Relaxed crystal structures

YScCl3 (C2/m), relaxed in r2SCAN+rVV10:
{"group": "C2/m", "cell": {"a": 14.814, "b": 3.717, "c": 9.678, "beta": 117.97}, "sites": [["Y", "4i", 0.0878, 0, 0.9458], ["Sc", "4i", 0.6372, 0, 0.2961], ["Cl", "4i", 0.7299, 0, 0.1251], ["Cl", "4i", 0.4588, 0, 0.2806], ["Cl", "4i", 0.1612, 0, 0.5053]]}

ScZr2Cl7 (P312), relaxed in r2SCAN+rVV10:
{"group": "P312", "cell": {"a": 6.681, "c": 12.702}, "sites": [["Zr", "1a", 0, 0, 0], ["Zr", "3j", 0.4999, 0.5001, 0], ["Sc", "1d", "1/3", "2/3", 0.5], ["Sc", "1f", "2/3", "1/3", 0.5], ["Cl", "2h", "1/3", "2/3", 0.1369], ["Cl", "6l", 0.3333, 0.1677, 0.1362], ["Cl", "6l", 0.3764, -0.0004, 0.3902]]}

ScHf2Cl7 (P312), relaxed in r2SCAN+rVV10:
{"group": "P312", "cell": {"a": 6.58, "c": 12.74}, "sites": [["Hf", "1a", 0, 0, 0], ["Hf", "3j", 0.4999, 0.5001, 0], ["Sc", "1d", "1/3", "2/3", 0.5], ["Sc", "1f", "2/3", "1/3", 0.5], ["Cl", "2h", "1/3", "2/3", 0.1365], ["Cl", "6l", 0.3333, 0.1676, 0.1358], ["Cl", "6l", 0.3699, -0.0004, 0.39]]}

ScHfZrCl7 (C2), relaxed in r2SCAN+rVV10:
{"group": "C2", "cell": {"a": 6.631, "b": 11.49, "c": 12.723, "beta": 90.28}, "sites": [["Zr", "2a", 0, 0, 0], ["Zr", "2a", 0, 0.4999, 0], ["Hf", "4c", 0.2498, 0.2484, 0], ["Sc", "2b", 0, 0.3342, 0.5], ["Sc", "2b", 0, 0.6675, 0.5], ["Cl", "4c", 0.0012, 0.3309, 0.1359], ["Cl", "4c", 0.2517, 0.0838, 0.1366], ["Cl", "4c", 0.7518, 0.0848, 0.1366], ["Cl", "4c", 0.5002, 0.3309, 0.1352], ["Cl", "4c", 0.1852, 0.1876, 0.3903], ["Cl", "4c", 0.1859, 0.8143, 0.3902], ["Cl", "4c", 0.6251, 0.0006, 0.39]]}

ScZr2ICl6 (P312), relaxed in r2SCAN+rVV10:
{"group": "P312", "cell": {"a": 6.824, "c": 13.205}, "sites": [["Zr", "1a", 0, 0, 0], ["Zr", "3j", 0.5019, 0.4981, 0], ["Sc", "1d", "1/3", "2/3", 0.5], ["Sc", "1f", "2/3", "1/3", 0.5], ["I", "2h", "1/3", "2/3", 0.1605], ["Cl", "6l", 0.3323, 0.1663, 0.1285], ["Cl", "6l", 0.3804, 0.0007, 0.3957]]}

ScZr2Br2Cl5 (C2), relaxed in r2SCAN+rVV10:
{"group": "C2", "cell": {"a": 6.801, "b": 11.745, "c": 12.902, "beta": 86.33}, "sites": [["Zr", "2a", 0, 0, 0], ["Zr", "2a", 0, 0.5001, 0], ["Zr", "4c", 0.2503, 0.2482, -0.0002], ["Sc", "2b", 0, 0.3086, 0.5], ["Sc", "2b", 0, 0.642, 0.5], ["Br", "4c", -0.0174, 0.3323, 0.1466], ["Cl", "4c", 0.2341, 0.0818, 0.132], ["Cl", "4c", 0.734, 0.0824, 0.1327], ["Br", "4c", 0.4814, 0.3326, 0.1471], ["Cl", "4c", 0.2038, 0.1664, 0.392], ["Cl", "4c", 0.2031, 0.785, 0.3929], ["Cl", "4c", 0.6323, -0.0247, 0.3922]]}

ScZr2Br2Cl5 (C2), relaxed in r2SCAN+rVV10:
{"group": "C2", "cell": {"a": 6.746, "b": 11.614, "c": 13, "beta": 87.93}, "sites": [["Zr", "2a", 0, 0, 0], ["Zr", "2a", 0, 0.5002, 0], ["Zr", "4c", 0.2499, 0.2501, 0.0001], ["Sc", "2b", 0, 0.4154, 0.5], ["Sc", "2b", 0, 0.7411, 0.5], ["Cl", "4c", -0.0095, 0.3334, 0.1327], ["Cl", "4c", 0.2408, 0.0832, 0.1332], ["Cl", "4c", 0.7414, 0.0833, 0.1322], ["Cl", "4c", 0.4903, 0.3329, 0.1326], ["Br", "4c", 0.1874, 0.2578, 0.3831], ["Br", "4c", 0.1874, 0.8987, 0.3831], ["Cl", "4c", 0.6399, 0.0782, 0.3939]]}

ScZr2Br2Cl5 (P1), relaxed in r2SCAN+rVV10:
{"group": "P1", "cell": {"a": 6.717, "b": 6.733, "c": 13.024, "alpha": 89.2, "beta": 88.87, "gamma": 119.93}, "sites": [["Zr", "1a", 0, 0, 0], ["Zr", "1a", 0.4997, -0.0003, 0], ["Zr", "1a", 0, 0.4999, 0.0002], ["Zr", "1a", 0.4999, 0.5002, 0.0001], ["Sc", "1a", 0.2971, 0.6586, 0.5068], ["Sc", "1a", 0.6348, 0.3342, 0.5063], ["Cl", "1a", 0.3242, 0.6588, 0.1331], ["Cl", "1a", 0.3243, 0.1598, 0.132], ["Cl", "1a", 0.8252, 0.6586, 0.1324], ["Cl", "1a", 0.8231, 0.1574, 0.1324], ["Cl", "1a", 0.3417, 0.6742, 0.8675], ["Cl", "1a", 0.3428, 0.1744, 0.8676], ["Cl", "1a", 0.8419, 0.6752, 0.8679], ["Cl", "1a", 0.8436, 0.176, 0.8678], ["Br", "1a", 0.3261, 0.0026, 0.3926], ["Br", "1a", -0.0259, 0.3564, 0.3884], ["Br", "1a", 0.6219, 0.6529, 0.3889], ["Br", "1a", 0.5928, -0.0104, 0.6241], ["Cl", "1a", -0.0404, 0.6106, 0.6126], ["Cl", "1a", 0.3377, 0.3684, 0.6127]]}
